Relaxed structures: amorphous Ge43Si19Te38

A learned potential made each cell by melting and quenching, and DFT then relaxed it at 0 K.

A cell of the glass, with its volume free (Ge43Si19Te38), relaxed in r2SCAN+rVV10:
100
Lattice="14.1778 0 0 0 14.1778 0 0 0 14.1778" pbc="T T T"
Te 6.601 3.95 0.155
Ge 9.228 10.136 0.245
Ge 1.743 12.998 0.241
Te 11.303 12.679 0.378
Te 0.536 10.437 0.508
Ge 13.615 14.113 0.504
Te 0.971 5.899 0.702
Ge 12.87 2.257 0.805
Ge 5.574 11.762 0.762
Ge 7.409 8.507 1.083
Ge 4.925 5.906 1.335
Te 6.952 14.019 1.333
Ge 9.595 0.456 1.854
Te 10.845 8.873 1.933
Ge 12.471 10.988 2.135
Te 3.464 12.622 2.331
Te 10.573 5.07 2.481
Te 6.86 10.473 2.847
Si 12.085 3.077 2.943
Te 7.086 6.577 3.014
Te 3.341 8.512 3.024
Ge 1.72 4.889 3.058
Te 4.22 3.605 3.291
Ge 5.035 0.457 3.405
Te 8.338 2.24 3.941
Te 9.862 12.776 3.851
Te 13.884 13.89 4.115
Ge 5.662 8.473 4.209
Ge 14.088 11.193 4.303
Te 14.106 3.595 4.398
Ge 2.341 6.69 4.597
Te 12.865 7.75 4.684
Ge 10.882 2.457 5.047
Si 11.576 0.079 5.074
Si 8.158 0.046 5.183
Te 6.07 12.841 5.219
Te 9.126 9.554 5.378
Te 2.74 11.304 5.505
Te 2.82 1.105 5.687
Si 5.161 4.144 5.686
Si 0.797 7.74 6.059
Si 3.946 6.06 6.218
Te 7.586 4.672 6.397
Ge 11.467 9.076 6.474
Si 5.349 7.856 6.556
Ge 12.848 11.111 6.597
Si 4.549 2.346 7.091
Si 11.572 13.075 7.09
Si 2.737 13.22 7.18
Ge 1.873 9.592 7.276
Si 8.305 0.36 7.486
Ge 8.332 10.564 7.697
Te 13.826 2.398 7.834
Te 0.336 6.047 7.877
Ge 7.021 6.778 7.904
Ge 4.153 9.188 8.136
Si 6.103 0.91 8.196
Si 2.798 5.719 8.237
Te 9.906 2.16 8.294
Si 9.53 12.664 8.256
Si 13.081 0.058 8.434
Si 0.242 10.892 8.444
Te 11.105 7.46 8.514
Ge 4.746 13.135 8.541
Ge 5.943 10.948 8.593
Si 0.921 13.114 8.677
Ge 8.713 8.375 8.793
Ge 3.382 3.497 8.912
Ge 1.357 2.533 9.856
Te 3.623 7.378 10.032
Ge 6.112 5.916 10.097
Si 6.326 1.857 10.339
Te 13.485 9.766 10.469
Ge 1.574 0.217 10.643
Ge 12.125 0.362 10.623
Te 8.966 4.941 10.648
Ge 8.658 2.325 10.659
Ge 4.989 3.804 10.725
Te 9.991 12.944 10.729
Ge 11.934 2.953 10.813
Ge 3.783 13.383 10.822
Si 8.207 8.834 11.074
Te 6.771 10.926 11.093
Ge 14.165 3.666 11.618
Te 13.977 6.286 11.617
Te 3.112 11.045 11.799
Ge 6.913 7.149 12.099
Ge 0.477 11.402 12.135
Te 5.676 0.31 12.221
Te 10.437 9.207 12.197
Ge 13.908 13.811 12.165
Ge 4.136 4.414 13.063
Te 9.184 1.562 13.154
Ge 11.329 3.038 13.221
Ge 8.395 5.536 13.187
Ge 12.255 7.304 13.553
Te 5.177 8.197 13.759
Ge 0.679 3.404 13.995
Te 2.981 2.161 14.101
Ge 10.751 5.304 14.06

A cell of the glass, with its volume free (Ge43Si19Te38), relaxed in r2SCAN+rVV10:
100
Lattice="14.151 0 0 0 14.151 0 0 0 14.151" pbc="T T T"
Te 1.02 6.609 0.002
Ge 12.438 0.475 0.384
Te 4.135 13.305 0.5
Te 6.027 8.491 0.686
Te 8.926 12.069 0.721
Ge 7.226 1.672 0.941
Ge 0.339 13.384 0.949
Ge 12.781 2.851 1.133
Ge 0.39 10.847 1.211
Te 2.779 3.262 1.306
Te 10.297 7.357 1.268
Ge 3.397 8.568 1.255
Ge 9.08 5.063 1.357
Ge 10.545 13.789 1.736
Ge 4.78 1.437 1.771
Ge 10.648 3.359 2.276
Si 9.155 1.466 2.432
Si 0.543 2.723 2.595
Ge 0.785 6.17 2.721
Te 3.079 10.769 2.915
Ge 0.673 0.423 3.094
Te 7.44 5.705 3.328
Te 13.36 8.215 3.278
Te 3.285 6.906 3.535
Te 11.596 12.12 3.535
Ge 9.183 7.625 3.647
Te 7.884 9.859 3.755
Si 4.832 0.908 4.125
Te 5.998 12.797 4.226
Ge 0.286 4.244 4.49
Ge 2.515 0.516 4.719
Ge 8.998 1.218 4.749
Te 11.571 3.943 4.722
Si 2.606 9.08 4.72
Ge 13.051 14.023 4.756
Ge 9.513 11.264 5.19
Te 5.495 2.988 5.349
Si 0.393 8.749 5.39
Si 8.148 13.27 5.5
Ge 11.277 1.428 5.585
Te 10.636 7.471 5.842
Ge 8.152 3.278 5.871
Te 1.769 2.545 6.198
Te 2.47 12.552 6.225
Si 14.122 12.707 6.475
Ge 13.324 10.442 6.638
Si 10.916 9.889 6.656
Te 4.008 9.26 6.805
Te 0.848 6.771 6.946
Te 7.394 6.387 7.236
Si 8.445 1.858 7.886
Ge 13.289 4.026 7.911
Te 7.249 13.695 7.874
Si 10.729 1.333 7.955
Ge 4.029 1.887 8.113
Te 10.94 12.9 8.153
Ge 1.992 8.661 8.422
Ge 13.495 13.56 8.603
Te 10.654 4.578 8.666
Ge 12.864 1.765 8.916
Ge 10.173 9.453 8.934
Si 14.07 9.971 8.91
Te 6.648 10.145 8.911
Si 8.113 8.08 9.028
Te 3.9 4.468 9.166
Ge 6.512 5.088 9.319
Te 1.953 0.968 9.73
Te 12.401 8.204 9.715
Ge 7.572 2.936 9.812
Te 3.606 11.91 9.913
Te 0.435 5.089 10.016
Si 13.964 11.903 10.305
Te 5.663 1.31 10.613
Te 3.195 7.731 10.558
Si 9.78 11.191 10.603
Ge 8.035 12.913 10.565
Ge 4.891 9.756 10.859
Ge 10.901 3.778 11.133
Te 7.461 6.819 11.12
Si 12.52 1.98 11.22
Ge 4.257 3.286 11.604
Ge 11.916 11.954 11.597
Si 1.766 12.323 11.588
Si 8.836 2.884 11.805
Ge 0.177 3.356 11.918
Ge 9.249 0.528 11.952
Ge 2.196 2.043 12.137
Si 11.594 0.131 12.335
Te 8.779 9.503 12.345
Ge 14.072 8.636 12.358
Ge 5.901 12.849 12.38
Te 11.389 5.872 12.624
Ge 6.289 10.325 12.953
Te 2.044 10.281 13.198
Te 5.402 4.927 13.301
Ge 1.971 14.044 13.347
Ge 13.403 4.668 13.726
Te 12.256 10.303 13.68
Si 7.725 13.904 13.653
Ge 7.727 3.736 13.797

A cell of the glass, with its volume free (Ge43Si19Te38), relaxed in r2SCAN+rVV10:
100
Lattice="14.2653 0 0 0 14.2653 0 0 0 14.2653" pbc="T T T"
Ge 3.903 9.772 0.1
Te 6.416 6.17 0.191
Ge 3.616 1.591 0.305
Te 9.969 0.113 0.385
Si 6.448 13.325 0.358
Te 10.428 7.282 0.494
Si 6.015 1.369 0.669
Te 0.612 13.043 0.89
Te 2.657 6.441 1.039
Ge 11.413 4.683 1.133
Te 14.098 9.242 1.083
Si 8.315 13.052 1.791
Ge 8.788 9.011 2.22
Te 12.716 1.875 2.293
Si 1.84 8.351 2.456
Ge 2.717 1.886 2.605
Te 3.581 10.124 2.645
Ge 0.681 0.569 2.771
Te 13.046 5.979 2.833
Si 9.544 11.327 2.827
Si 6.32 2.039 2.949
Te 6.669 4.499 3.409
Te 2.092 4.236 3.512
Ge 11.619 12.649 3.451
Te 8.358 0.607 3.638
Si 12.816 3.733 4.03
Si 4.442 1.237 4.117
Te 12.748 10.32 4.17
Te 4.85 13.036 4.236
Te 10.304 3.662 4.549
Te 7.78 10.682 4.63
Te 1.369 7.748 4.86
Te 10.791 7.682 5.146
Te 0.703 13.687 5.126
Si 0.459 3.625 5.406
Ge 1.844 10.386 5.523
Ge 7.192 13.302 5.682
Te 10.756 13.545 5.879
Ge 6.503 4.439 6.074
Ge 1.449 1.627 6.325
Si 10.288 5.477 6.344
Si 9.213 9.31 6.29
Ge 3.914 1.959 6.375
Si 13.812 10.746 6.423
Te 5.009 8.253 6.599
Te 4.026 4.572 6.815
Te 7.577 2.243 6.947
Ge 0.323 5.47 7.158
Ge 8.08 5.865 7.353
Si 12.123 12.115 7.399
Ge 7.446 8.24 7.518
Ge 5.603 0.504 7.571
Te 12.102 2.204 7.571
Si 12.181 4.775 7.634
Ge 3.113 9.818 7.643
Te 3.452 12.44 7.9
Te 13.774 8.642 8.017
Ge 10.478 10.457 7.974
Ge 0.275 1.809 8.484
Te 8.52 11.551 9.342
Ge 9.076 1.331 9.413
Te 1.082 4.059 9.574
Ge 11.775 9.13 9.623
Ge 12.467 12.99 9.632
Si 7.619 9.198 9.737
Ge 1.595 9.383 9.693
Ge 7.852 5.396 9.768
Ge 11.387 5.01 9.858
Te 4.786 1.242 10.144
Te 5.285 5.125 10.18
Ge 0.097 0.161 10.283
Si 3.943 13.072 10.277
Ge 9.402 3.614 10.377
Ge 10.834 0.18 10.779
Te 5.311 9.428 10.767
Ge 11.131 7.179 10.956
Ge 8.694 7.425 10.981
Ge 12.717 10.959 11.001
Ge 7.261 0.918 11.156
Ge 13.161 4 11.223
Te 1.418 7.494 11.533
Ge 0.884 11.001 11.483
Ge 1.904 13.266 11.507
Si 5.418 11.829 11.598
Te 12.923 1.468 12.126
Ge 7.36 13.041 12.383
Ge 9.83 12.934 12.483
Ge 5.586 4.337 12.631
Te 3.1 3.627 13.032
Te 9.408 3.682 13.015
Ge 12.593 7.665 12.999
Ge 7.095 2.47 13.059
Te 11.207 10.795 13.111
Ge 4.172 7.465 13.337
Si 8.265 7.552 13.343
Ge 1.552 9.55 13.383
Te 13.592 5.112 13.598
Ge 4.46 12.106 13.813
Si 2.626 13.727 13.783
Te 7.636 9.856 14.179

A cell of the glass, with its volume free (Ge43Si19Te38), relaxed in r2SCAN+rVV10:
100
Lattice="14.2432 0 0 0 14.2432 0 0 0 14.2432" pbc="T T T"
Si 10.031 0.278 0.055
Si 1.584 6.201 0.122
Ge 5.778 13.872 0.284
Te 12.395 1.164 0.415
Te 6.275 3.917 0.532
Te 1.515 13.869 0.686
Te 0.225 8.252 0.767
Ge 12.615 4.274 1.005
Si 10.714 8.17 1.143
Si 2.293 11.414 1.132
Ge 8.629 4.919 1.209
Te 8.227 7.527 1.315
Ge 3.252 3.24 1.378
Te 4.801 11.672 1.774
Te 4.596 7.68 1.939
Te 8.829 11.368 1.904
Te 8.665 1.007 2.019
Ge 2.949 5.613 1.962
Ge 11.981 6.376 2.082
Ge 12.952 11.203 2.233
Ge 5.384 2.096 2.255
Ge 11.404 2.67 2.782
Ge 10.882 9.892 2.789
Ge 1.108 10.487 3.118
Te 1.733 2.316 3.341
Te 10.098 5 3.478
Te 12.109 13.306 3.679
Ge 1.8 6.563 3.902
Ge 3.105 8.733 3.924
Ge 9.233 13.354 3.917
Ge 13.563 6.598 3.972
Te 7.149 9.514 4.423
Te 5.268 3.889 4.51
Te 1.516 12.542 4.825
Te 5.836 13.497 4.76
Ge 9.856 8.766 4.926
Te 12.945 2.4 5.008
Si 2.929 3.218 5.377
Te 8.881 1.985 5.505
Te 13.195 8.766 5.455
Ge 13.49 4.831 5.71
Ge 13.351 12.072 5.866
Ge 1.701 5.208 5.969
Si 6.29 11.326 5.961
Ge 4.415 8.094 6.153
Te 8.453 6.092 6.376
Te 10.252 10.864 6.691
Ge 5.469 0.948 6.833
Ge 6.716 3.158 6.769
Te 2.902 1.506 7.225
Te 4.24 10.521 7.214
Ge 6.562 7.572 7.459
Ge 2.697 6.83 7.557
Te 12.2 0.159 7.727
Ge 9.621 0.901 7.714
Ge 12.238 5.375 7.736
Si 7.911 11.377 7.662
Ge 12.814 7.751 7.884
Si 9.901 5.037 8.189
Ge 0.851 8.047 8.829
Si 7.331 9.395 8.822
Ge 11.184 9.399 8.774
Si 8.271 13.408 8.791
Te 0.8 10.687 8.996
Te 3.84 5.001 9.077
Te 5.923 14.19 9.238
Te 9.361 2.891 9.393
Te 13.624 3.993 9.459
Ge 5.874 6.52 9.591
Si 9.224 8.643 9.941
Ge 12.617 10.923 10.044
Si 11.871 13.201 9.998
Ge 9.595 6.303 10.199
Te 5.411 9.046 10.518
Si 9.579 13.207 10.762
Te 13.786 0.234 11.078
Ge 0.908 7.294 11.161
Te 7.463 5.307 11.39
Te 2.844 12.305 11.416
Ge 13.505 5.529 11.548
Te 3.246 2.093 11.8
Si 11.248 6.271 11.98
Te 8.846 0.988 12.161
Si 8.93 9.224 12.165
Si 8.874 11.556 12.316
Te 3.1 6.441 12.358
Ge 12.754 10.105 12.383
Te 6.386 12.17 12.403
Ge 0.753 9.21 12.622
Ge 6.88 7.977 12.962
Ge 11.043 8.439 13.022
Ge 3.628 14.109 13.121
Ge 2.861 10.425 13.226
Te 10.485 4.333 13.512
Si 13.633 13.586 13.451
Ge 0.164 4.481 13.568
Ge 1.589 2.462 13.819
Ge 5.357 9.984 13.851
Si 12.413 11.705 14.117
Si 10.136 12.231 14.153

A cell of the glass, with its volume free (Ge43Si19Te38), relaxed in r2SCAN+rVV10:
100
Lattice="14.1525 0 0 0 14.1525 0 0 0 14.1525" pbc="T T T"
Te 6.528 3.959 0.041
Si 8.804 8.512 0.325
Ge 11.125 9.406 0.269
Si 7.831 12.451 0.321
Ge 0.53 4.56 0.862
Ge 10.556 4.38 1.296
Si 12.542 5.726 1.321
Te 13.916 2.072 1.356
Ge 11.281 1.932 1.491
Te 0.902 12.297 1.495
Ge 7.879 1.358 1.82
Ge 3.526 12.693 1.755
Te 11.381 12.958 1.811
Te 5.254 1.746 2.246
Te 4.325 10.213 2.307
Ge 12.117 10.355 2.399
Ge 8.712 7.472 2.554
Te 7.733 12.851 2.781
Te 2.615 7.438 3.137
Ge 0.019 8.712 3.268
Ge 9.386 5.091 3.43
Te 1.2 4.896 3.558
Ge 13.056 6.467 3.595
Ge 5.066 13.63 3.581
Te 10.59 8.706 3.915
Te 6.69 8.129 4.094
Te 8.451 2.653 4.203
Ge 11.01 1.653 4.27
Te 13.687 13.461 4.502
Te 2.834 0.864 4.867
Te 4.899 4.768 4.932
Ge 11.365 5.365 5.083
Ge 7.429 5.847 5.175
Ge 12.209 11.337 5.227
Ge 1.828 12.181 5.175
Te 10.151 13.582 5.501
Ge 0.672 2.469 5.674
Ge 3.325 6.882 5.665
Te 0.347 9.628 5.703
Te 4.759 10.976 5.704
Te 6.87 0.382 6.428
Te 11.865 3.175 6.444
Si 4.453 1.072 6.799
Ge 4.406 8.725 7.03
Ge 4.313 3.44 7.135
Ge 13.949 0.639 7.176
Te 8.315 10.243 7.246
Te 1.249 6.143 7.255
Si 1.947 3.719 7.402
Te 11.389 6.849 7.358
Ge 6.424 12.069 7.369
Ge 11.504 0.06 7.748
Ge 7.488 6.085 7.703
Te 1.5 12.768 7.921
Te 12.209 11.564 8.171
Si 6.102 7.869 8.55
Ge 6.01 4.296 8.713
Si 3.579 14.054 8.671
Te 2.484 9.323 8.751
Ge 13.256 5.43 9.006
Si 9.857 11.266 9.002
Ge 9.524 6.058 9.077
Ge 5.204 12.458 9.449
Si 1.544 3.152 9.656
Te 9.803 3.391 9.71
Te 13.771 1.567 9.831
Te 9.245 13.626 9.799
Te 4.611 6.083 10.052
Te 13.532 7.975 10.132
Te 5.926 2.078 10.277
Ge 4.169 10.434 10.344
Ge 3.178 1.539 10.428
Ge 6.17 9.033 10.639
Si 9.871 9.951 10.912
Si 9.921 7.545 10.954
Ge 7.064 12.774 11.016
Ge 12.417 4.155 11.205
Ge 1.747 7.355 11.324
Si 7.717 10.533 11.567
Te 13.522 11.585 11.653
Te 1.128 4.652 11.751
Ge 11.971 6.607 11.78
Si 6.114 7.069 11.998
Si 9.203 2.828 12.149
Si 7.018 2.015 12.642
Ge 3.405 11.015 12.603
Si 11.227 10.96 12.577
Ge 8.453 6.831 12.698
Te 2.453 0.997 12.844
Te 11.048 1.211 12.847
Ge 6.407 13.862 13.124
Ge 1.075 10.782 13.507
Ge 4.062 13.22 13.515
Si 8.971 4.658 13.63
Ge 10.134 12.858 13.7
Te 0.823 8.099 13.94
Si 7.298 10.244 13.853
Si 12.464 7.499 13.955
Ge 4.939 9.666 14.035
Te 4.7 7.065 14.077

A cell of the glass, with its volume free (Ge43Si19Te38), relaxed in r2SCAN+rVV10:
100
Lattice="14.1055 0 0 0 14.1055 0 0 0 14.1055" pbc="T T T"
Ge 1.544 5.317 0.097
Si 2.233 7.639 0.285
Ge 10.016 12.197 0.434
Te 9.789 2.864 0.501
Ge 7.509 1.622 0.572
Te 7.474 13.037 0.593
Te 4.009 0.268 0.674
Si 4.467 7.746 1.025
Te 8.207 6.897 1.242
Te 13.436 11.825 1.262
Ge 1.464 1.118 1.549
Te 5.028 10.196 1.465
Ge 2.131 3.561 1.848
Ge 2.363 11.328 1.776
Si 4.466 4.158 1.987
Ge 12.712 9.321 1.999
Te 1.344 8.765 2.374
Ge 10.91 13.082 2.668
Te 6.128 2.368 2.927
Si 9.818 3.684 2.876
Te 11.445 5.619 2.919
Ge 4.681 6.328 2.967
Te 12.757 0.862 3.229
Si 7.037 6.26 3.438
Te 8.236 9.852 3.764
Te 8.741 0.099 3.884
Si 7.787 4.08 3.977
Te 1.086 4.712 4.034
Ge 5.71 10.949 3.984
Te 2.772 0.979 4.211
Ge 10.589 1.893 4.215
Ge 3.252 12.42 4.518
Te 11.384 11.38 4.628
Ge 3.124 6.757 4.901
Ge 7.739 7.736 5.204
Te 13.095 8.314 5.174
Si 11.751 6.17 5.388
Te 0.85 11.537 5.532
Te 4.366 9.24 5.672
Ge 9.012 11.413 5.938
Ge 13.035 13.579 5.918
Ge 0.967 1.036 6.18
Si 0.903 3.458 6.295
Ge 8.257 3.504 6.36
Te 4.565 4.949 6.371
Ge 9.716 6.943 6.457
Ge 1.013 7.17 6.512
Te 10.749 2.595 6.683
Te 6.626 1.491 6.882
Ge 13.392 5.21 6.897
Te 4.41 12.802 7.051
Ge 6.555 8.784 7.216
Ge 12.504 10.355 7.427
Te 9.918 9.35 7.663
Ge 2.462 10.926 7.713
Si 2.597 4.121 7.791
Ge 8.436 5.371 7.957
Ge 6.193 6.431 8.045
Ge 2.489 0.33 8.081
Ge 9.547 13.849 8.053
Te 12.071 12.865 8.647
Ge 1.713 8.299 8.747
Te 12.034 5.521 9.113
Ge 3.376 2.356 9.214
Ge 5.793 2.054 9.308
Ge 1.782 5.75 9.322
Te 13.73 2.105 9.505
Te 13.36 8.789 9.634
Te 1.557 12.562 9.66
Te 9.893 1.72 10.001
Te 8.442 12.01 10.008
Ge 9.298 4.504 10.21
Si 5.67 5.744 10.281
Ge 14.085 4.513 10.456
Te 5.51 13.863 10.702
Ge 6.949 3.715 10.751
Si 3.13 8.383 10.842
Si 3.497 6.088 10.914
Te 5.342 9.602 10.916
Ge 10.89 11.303 10.988
Te 9.002 7.544 11.061
Ge 2.685 2.476 11.578
Si 6.583 7.454 11.596
Ge 8.334 0.09 11.652
Ge 0.69 0.96 11.694
Ge 13.563 9.852 12.063
Si 4.522 1.284 12.515
Si 3.185 4.608 12.631
Si 1.709 9.087 12.575
Te 11.06 13.585 12.569
Ge 13.993 12.354 12.729
Si 6.31 2.716 12.87
Si 13.722 4.714 12.892
Te 11.553 6.024 13.084
Te 2.582 11.426 13.142
Te 9.735 9.708 13.31
Te 13.361 2.329 13.593
Ge 12.191 8.57 13.686
Si 6.161 6.784 13.843
Ge 5.239 4.565 13.864
